Trigonal Hf2Zr3Rh from first principles

Hf2Zr3Rh was derived from Hf2Ti3Rh (R-3m; itself a constructed crystal) by replacing Ti by Zr.

Structure relaxed by r2SCAN in our DFT code. Relaxed separately: PBEsol (our DFT code).

Computing times, on virtual CPUs of a shared Intel Xeon server
Method | k-points | One run
r2SCAN (our DFT code) | 8×8×8 | 1.8 min on 1 CPU
PBEsol (our DFT code) | 8×8×8 | 67 s on 1 CPU
LAK (VASP) | 8×8×8 | not given
OFR2 (VASP) | 8×8×8 | not given
HSE06 (our DFT code) | 7×7×7 | 83 s on 6 CPUs
sX-LDA (VASP) | 6×6×6 | not given
One run is the wall time to compute the 6-atom cell from scratch, at fixed geometry with those k-points, plus any analysis of its bands, orbitals and charges, which differs between methods. sX-LDA (VASP) takes its exact exchange from every second k-point along each axis.

The plasma energy is the unscreened one, from the bands' slopes on the Fermi surface, which was sampled on a fine grid of its own, and not on the k-mesh. It is not the plasmon's energy, which is shifted by transitions between bands. Among metals that have been measured, Drude fits to optical data mostly come within 10% of such values for simple and noble metals. They are up to about 40% lower for transition metals and their compounds, and lower still for strongly correlated ones. The mean over directions is a root mean square. Spin-orbit coupling can matter with Hf: in tests on metals with 5d elements, it lowered the plasma energy by 5% typically and 17% at most. The resistivity is only the part that phonons cause in a perfect, ordered crystal, by the Boltzmann equation with harmonic phonons and no thermal expansion. In tests, half of 74 compounds measured 1.1 to 2 times r2SCAN's value, or 1.2 to 2.1 times PBEsol's, in part from their defects. A quarter measured more, carbides often several times as much, and a few about a third less than was computed. Spin-orbit coupling is left out, and can matter with Hf: in tests with Ta, W, Re, Ir and Pt, leaving it out put the resistivity 4 to 36% low. With a mean free path under about 3 nm a real metal's resistivity begins to saturate. That is left out, and may be why PBEsol puts titanium's and vanadium's about 25% high. Vanadium's is 60% high in r2SCAN, which makes its coupling too strong. The mean over directions is the inverse of the mean conductivity, and is near a polycrystal's value.

The crystal is trigonal (R-3m). Its primitive cell in fractional coordinates:
a, b, c = 5.386, 5.386, 5.386 Å; α, β, γ = 67.44°, 67.44°, 67.44°
Zr 0 0 0.5
Zr 0.5 0 0
Zr 0 0.5 0
Rh 0 0 0
Hf 0.3792 0.3792 0.3792
Hf 0.6208 0.6208 0.6208

Property | Method and value
Formation energy (eV/atom) | r2SCAN gives −0.220, PBEsol gives −0.211
Volume per atom (Å³) | r2SCAN gives 21.34, PBEsol gives 20.64
Resistivity from phonons at 300 K (mean over directions), in μΩ cm | r2SCAN gives 86.1, PBEsol gives 71.9
Drude plasma energy (mean over directions), in eV | r2SCAN gives 3.39, PBEsol gives 3.55

It has no band gap in r2SCAN, and the states at the Fermi level are mainly Zr d and Hf d. It has none in HSE06 or sX-LDA either.

At 0 K, r2SCAN finds no imaginary vibration in a supercell of 48 atoms, though the machine-learned potential SevenNet-l3i5 finds it unstable, with imaginary vibration at the zone centre (down to 61i cm⁻¹).